Relaxed surfaces of Al2MgGeN4 (Pmn21)

Miller indices refer to the conventional cell with roughly a = 6.4 Å, b = 5.5 Å, c = 5.1 Å. A slab's termination, or an adsorbate's site, needn't be the most stable one. Unless it was free, the lattice is the bulk crystal's, which may come from another functional.

A (010) slab (8 Al, 4 Ge, 4 Mg and 16 N atoms), relaxed in r2SCAN+rVV10:
32
Lattice="5.0699 0 0 0 6.3817 0 0 0 23.4787" pbc="T T F"
N 3.016 0 7.175
Mg 5.016 0 7.193
N 3.206 3.191 7.435
Ge 4.946 3.191 7.617
Al 2.565 1.515 8.045
Al 2.565 4.867 8.045
N 0.665 1.678 8.159
N 0.665 4.704 8.159
N 3.176 1.484 9.891
N 3.176 4.898 9.891
Al 5.051 1.576 9.967
Al 5.051 4.806 9.967
N 0.663 0 10.691
Ge 2.533 0 10.776
Mg 2.563 3.191 10.805
N 0.456 3.191 10.869
N 2.991 0 12.609
Mg 0.028 0 12.674
Ge 5.068 3.191 12.702
N 3.198 3.191 12.788
Al 2.516 1.615 13.512
Al 2.516 4.767 13.512
N 0.641 1.707 13.588
N 0.641 4.674 13.588
N 3.2 1.513 15.319
N 3.2 4.869 15.319
Al 0.031 1.676 15.434
Al 0.031 4.706 15.434
Ge 2.411 0 15.862
N 0.671 0 16.043
N 0.481 3.191 16.303
Mg 2.481 3.191 16.286

A (110) slab (12 Al, 6 Ge, 6 Mg and 24 N atoms), relaxed in r2SCAN+rVV10:
48
Lattice="5.0699 0 0 0 8.3834 0 0 0 26.0393" pbc="T T F"
N 0.506 1.825 7.217
Mg 2.508 1.762 7.168
N 3.196 8.325 7.542
Al 4.952 0.207 7.71
N 0.657 4.746 8.297
Ge 0.025 3.033 8.496
Al 2.432 4.72 8.501
N 3.21 3.082 8.617
N 0.661 7.663 9.098
Ge 2.524 7.761 9.12
N 3.181 6.047 9.476
Al 5.062 5.967 9.527
N 0.647 2.502 10.204
Al 2.529 2.34 10.266
N 2.989 0.521 10.569
Mg 0.041 0.577 10.626
N 0.454 5.406 11.33
Mg 2.568 5.388 11.35
Al 0 3.563 11.601
N 3.18 3.445 11.656
Al 2.533 8.346 12.331
N 0.65 8.276 12.455
Ge 5.06 6.57 12.726
N 3.196 6.651 12.826
N 0.661 2.829 13.213
Ge 2.525 2.909 13.314
N 3.185 1.204 13.584
Al 5.068 1.134 13.709
Al 2.535 5.917 14.438
N 0.645 6.035 14.383
Mg 0.033 4.092 14.689
N 2.989 4.074 14.709
Mg 2.576 0.519 15.413
N 0.454 0.575 15.471
N 3.182 6.978 15.836
Al 5.064 7.14 15.773
Al 2.527 3.513 16.512
N 0.646 3.433 16.564
Ge 5.059 1.719 16.92
N 3.196 1.817 16.941
N 0.675 6.398 17.422
Al 4.967 4.76 17.538
Ge 2.56 6.447 17.543
N 3.192 4.733 17.742
Al 2.417 0.889 18.33
N 0.661 1.155 18.497
N 3.041 7.655 18.822
Mg 5.043 7.718 18.871

A (100) slab (8 Al, 4 Ge, 4 Mg and 16 N atoms), relaxed in r2SCAN+rVV10 with the first 16 atoms held:
32
Lattice="5.0699 0 0 0 5.4365 0 0 0 25.6057" pbc="T T F"
Mg 0.029 0.902 10.351
N 2.988 0.857 10.351
N 0.652 4.365 10.351
Ge 2.517 4.481 10.351
N 3.176 3.58 11.828
Al 2.525 1.818 11.941
Al 5.06 3.619 11.952
N 0.641 1.857 12.064
Ge 5.052 0.956 13.542
N 3.187 1.071 13.542
Mg 2.564 4.534 13.542
N 0.453 4.579 13.542
N 0.641 1.857 15.019
Al 2.525 1.818 15.143
Al 5.06 3.619 15.131
N 3.176 3.58 15.255
N 3.203 1.025 7.2
N 0.508 4.567 7.201
Mg 2.521 4.558 7.151
Ge 4.927 0.761 7.419
N 0.668 1.879 8.603
Al 2.544 1.82 8.735
Al 5.061 3.621 8.724
N 3.179 3.581 8.858
N 3.004 0.858 16.736
N 0.669 4.373 16.726
Mg 0.037 0.877 16.814
Ge 2.533 4.49 16.76
Al 2.398 1.95 18.143
Al 5.007 3.404 18.132
N 3.216 3.584 18.215
N 0.67 1.838 18.486

A (120) slab (20 Al, 10 Ge, 10 Mg and 40 N atoms), relaxed in r2SCAN+rVV10:
80
Lattice="5.0699 0 0 0 13.8729 0 0 0 26.3161" pbc="T T F"
N 3.211 1.196 7.255
Ge 4.961 1.313 7.449
N 0.652 2.922 7.374
Al 2.438 2.809 7.551
N 3.189 6.627 7.756
Al 4.947 6.829 7.993
N 0.513 8.512 8.047
Mg 2.531 8.518 7.98
N 3.021 12.011 8.332
Mg 5.04 11.998 8.367
N 0.659 0.108 8.523
Al 2.568 13.745 8.523
N 3.167 3.824 8.857
Al 5.047 3.767 8.951
N 0.656 5.489 9.013
Ge 2.525 5.592 9.073
Ge 0.008 9.198 9.675
N 3.21 9.235 9.798
Al 2.556 11.014 9.798
N 0.663 10.903 9.94
N 3.166 0.644 10.2
Al 5.05 0.747 10.253
N 0.44 2.617 10.436
Mg 2.567 2.593 10.468
N 2.986 6.2 10.811
Mg 0.036 6.244 10.892
Al 2.535 8.054 11.091
N 0.654 8.179 11.109
N 3.185 11.789 11.435
Al 5.065 11.685 11.5
N 0.661 13.462 11.535
Ge 2.532 13.496 11.633
Ge 5.055 3.314 12.146
N 3.193 3.364 12.248
Al 2.53 5.129 12.315
N 0.645 5.022 12.411
N 3.185 8.63 12.776
Al 5.069 8.766 12.751
N 0.461 10.597 13.017
Mg 2.568 10.584 12.952
N 2.996 0.341 13.299
Mg 0.033 0.353 13.364
N 0.65 2.307 13.54
Al 2.534 2.171 13.565
N 3.18 5.915 13.905
Al 5.065 5.808 14.001
N 0.658 7.573 14.068
Ge 2.52 7.623 14.17
Ge 5.067 11.314 14.683
N 3.196 11.348 14.781
Al 2.53 13.125 14.816
N 0.65 13.021 14.881
N 3.189 2.758 15.207
Al 0.001 2.884 15.226
Mg 2.571 4.693 15.424
N 0.451 4.738 15.505
Mg 0.032 8.344 15.848
N 2.975 8.32 15.88
Al 2.515 10.19 16.063
N 0.631 10.293 16.116
N 3.198 0.034 16.376
N 0.675 1.702 16.518
Al 0.021 13.796 16.518
Ge 2.543 1.74 16.641
Ge 5.06 5.345 17.243
N 3.191 5.448 17.303
Al 2.512 7.171 17.365
N 0.632 7.113 17.459
N 3.194 10.83 17.793
Al 0.033 11.065 17.793
Mg 2.505 12.812 17.949
N 0.486 12.799 17.984
N 3.048 2.425 18.269
Mg 5.066 2.42 18.336
Al 2.412 4.108 18.323
N 0.654 4.31 18.56
Al 4.973 8.128 18.765
N 3.187 8.015 18.943
Ge 2.426 9.625 18.867
N 0.676 9.741 19.061

A (210) slab (16 Al, 8 Ge, 8 Mg and 32 N atoms), relaxed in r2SCAN+rVV10:
64
Lattice="5.0699 0 0 0 12.6074 0 0 0 23.6599" pbc="T T F"
N 0.682 2.486 7.136
Mg 2.52 5.491 7.295
N 0.513 5.553 7.347
N 0.641 11.677 7.255
N 0.649 8.63 7.38
Al 2.381 2.359 7.506
Ge 2.338 11.783 7.535
Al 2.414 8.656 7.558
Mg 0.014 0.84 8.003
N 3.196 10.251 7.998
Al 0.048 3.918 8.059
Al 0.006 10.19 8.108
N 3.034 0.725 8.161
N 3.222 3.823 8.232
Ge 0.034 7.071 8.153
N 3.216 7.192 8.253
N 0.672 3.766 9.921
N 0.655 7.171 9.939
Ge 2.521 3.876 9.982
Al 2.525 7.033 10.041
N 0.443 10.24 10.014
N 0.643 0.735 10.083
Al 2.521 0.776 10.054
Mg 2.56 10.205 10.072
N 3.192 2.345 10.79
Al 0.011 2.319 10.889
N 3.012 5.425 10.902
Mg 0.049 5.454 10.885
Al 5.067 8.61 10.901
Ge 5.062 11.826 10.903
N 3.182 8.512 11.009
N 3.192 11.909 10.987
N 0.657 8.461 12.672
N 0.647 11.857 12.65
N 0.477 2.337 12.758
Mg 2.584 2.308 12.775
Al 2.546 5.443 12.771
Ge 2.527 8.544 12.757
Al 2.532 11.759 12.759
N 0.657 5.417 12.87
Al 5.06 0.729 13.619
N 3.178 7.027 13.577
Al 5.056 6.986 13.605
N 2.978 10.129 13.646
Mg 0.025 10.165 13.588
N 3.19 0.591 13.721
Ge 5.056 3.886 13.678
N 3.207 3.996 13.739
N 0.681 0.57 15.406
N 0.687 3.939 15.428
Ge 2.569 0.691 15.506
N 0.499 7.037 15.499
Al 2.582 3.844 15.601
Al 2.541 10.18 15.552
Mg 2.549 6.922 15.657
N 0.662 10.118 15.662
Ge 4.873 8.586 16.124
Al 4.949 11.713 16.102
Al 4.916 5.403 16.154
N 3.048 2.209 16.313
N 3.184 11.739 16.28
Mg 5.055 2.271 16.365
N 3.176 8.692 16.405
N 3.217 5.276 16.524

A (230) slab (28 Al, 14 Ge, 14 Mg and 56 N atoms), relaxed in r2SCAN+rVV10:
112
Lattice="5.0699 0 0 0 22.017 0 0 0 25.3658" pbc="T T F"
N 3.185 0.41 7.189
N 0.501 2.323 7.233
Mg 2.502 2.279 7.172
N 0.648 18.775 7.246
N 3.21 17.044 7.299
Al 4.938 0.652 7.408
Al 2.433 18.67 7.437
Ge 4.958 17.177 7.481
N 3.163 19.813 8.636
N 0.651 21.484 8.591
Ge 2.517 21.579 8.632
Ge 0.022 3.275 8.719
N 3.027 14.137 8.702
Mg 5.043 14.106 8.736
Al 2.569 15.87 8.715
N 0.661 16.11 8.685
Al 5.043 19.766 8.73
N 3.207 3.293 8.844
N 0.66 4.984 8.836
N 3.202 8.688 8.76
N 0.519 10.605 8.813
Mg 2.537 10.584 8.753
Al 2.436 4.94 9.026
Al 4.961 8.919 8.973
N 0.668 7.72 10.149
N 3.187 6.059 10.221
Ge 2.533 7.832 10.201
N 2.982 0.399 10.272
Al 2.524 2.258 10.321
N 0.642 2.416 10.293
Al 5.067 5.982 10.265
Al 2.56 13.294 10.265
N 3.168 16.832 10.297
Al 5.049 16.925 10.331
N 0.441 18.81 10.337
Mg 0.034 0.459 10.351
Ge 0.016 11.475 10.353
N 0.669 13.21 10.418
Mg 2.563 18.781 10.374
N 3.217 11.536 10.455
N 0.668 15.927 11.729
N 2.998 8.644 11.845
N 3.192 14.26 11.806
Ge 2.537 15.966 11.837
N 3.176 3.073 11.899
Al 0 3.212 11.862
N 0.454 5.06 11.934
Mg 2.573 5.065 11.935
Mg 0.043 8.697 11.919
Al 2.546 10.516 11.891
N 0.664 10.648 11.894
Al 0.002 14.145 11.891
Al 2.527 21.525 11.896
Ge 5.053 19.696 11.95
N 0.643 21.428 12.002
N 3.189 19.765 12.056
N 0.654 2.162 13.31
N 3.178 0.5 13.364
Ge 2.518 2.231 13.415
Mg 2.578 13.23 13.447
Mg 0.038 16.862 13.43
N 2.989 16.867 13.432
Al 5.062 0.402 13.47
Ge 0.003 5.961 13.529
Al 2.537 7.782 13.474
N 3.199 11.279 13.472
Al 0.011 11.411 13.474
N 0.463 13.283 13.521
Al 2.535 18.715 13.503
N 0.641 18.854 13.466
N 3.203 6 13.637
N 0.657 7.667 13.56
N 3.203 8.717 14.948
N 0.682 10.391 14.91
Mg 0.028 3.146 14.992
N 2.976 3.118 15.029
Al 2.514 5.002 15.035
Ge 2.551 10.452 15.013
Al 5.059 19.67 15.045
Mg 2.569 21.469 15.015
N 0.633 5.095 15.069
Al 0.025 8.633 15.101
N 0.652 15.868 15.145
Al 2.532 15.945 15.101
N 3.177 19.511 15.073
N 0.447 21.528 15.094
Ge 5.068 14.095 15.165
N 3.203 14.207 15.217
Al 4.971 16.987 16.34
Al 2.426 13.008 16.393
N 3.195 16.943 16.53
N 0.672 18.634 16.522
Al 2.508 2.161 16.636
Mg 2.508 7.821 16.63
Mg 0.002 11.344 16.613
N 3.054 11.322 16.553
N 0.667 13.239 16.606
Ge 2.557 18.652 16.647
Ge 5.052 0.348 16.734
N 0.628 2.114 16.729
N 3.196 5.817 16.681
Al 0.034 6.057 16.651
N 0.492 7.79 16.664
N 3.186 0.443 16.774
Al 4.968 3.257 17.929
Ge 2.423 4.75 17.885
Al 2.403 21.275 17.957
N 3.183 3.153 18.12
N 0.675 4.883 18.067
N 3.036 19.604 18.133
Mg 5.037 19.649 18.194
N 0.65 21.517 18.177
